Relaxed crystal structures

Ti26In26N13Cl (R3), no spin, relaxed in r2SCAN:
{"group": "R3", "cell": {"a": 11.277, "c": 29.825}, "sites": [["Ti", "3a", 0, 0, 0.2968], ["Ti", "9b", 0.0813, 0.3103, 0.2933], ["Ti", "9b", 0.1555, 0.6161, 0.2909], ["Ti", "9b", 0.3077, 0.2336, 0.2934], ["Ti", "9b", 0.5358, 0.1519, 0.2909], ["Ti", "3a", 0, 0, 0.7004], ["Ti", "9b", 0.0747, 0.3037, 0.6983], ["Ti", "9b", 0.1553, 0.6162, 0.6975], ["Ti", "9b", 0.3055, 0.2312, 0.7006], ["Ti", "9b", 0.5372, 0.1522, 0.7006], ["In", "3a", 0, 0, 0.4476], ["In", "9b", 0.0787, 0.3063, 0.4471], ["In", "9b", 0.1546, 0.6167, 0.4476], ["In", "9b", 0.3151, 0.2327, 0.4473], ["In", "9b", 0.5296, 0.1421, 0.4379], ["In", "3a", 0, 0, 0.5437], ["In", "9b", 0.0844, 0.3038, 0.5435], ["In", "9b", 0.1589, 0.621, 0.544], ["In", "9b", 0.3143, 0.2306, 0.5446], ["In", "9b", 0.5122, 0.1186, 0.5535], ["N", "3a", 0, 0, -0.0064], ["N", "9b", 0.0763, 0.3085, -0.0042], ["N", "9b", 0.1518, 0.6149, -0.0021], ["N", "9b", 0.3095, 0.2296, -0.0048], ["N", "9b", 0.5417, 0.1563, -0.0042], ["Cl", "3a", 0, 0, 0.1726]]}

LiF (Fm-3m), no spin, relaxed in r2SCAN:
{"group": "Fm-3m", "cell": {"a": 3.99}, "sites": [["Li", "4a", 0, 0, 0], ["F", "4b", 0.5, 0.5, 0.5]]}
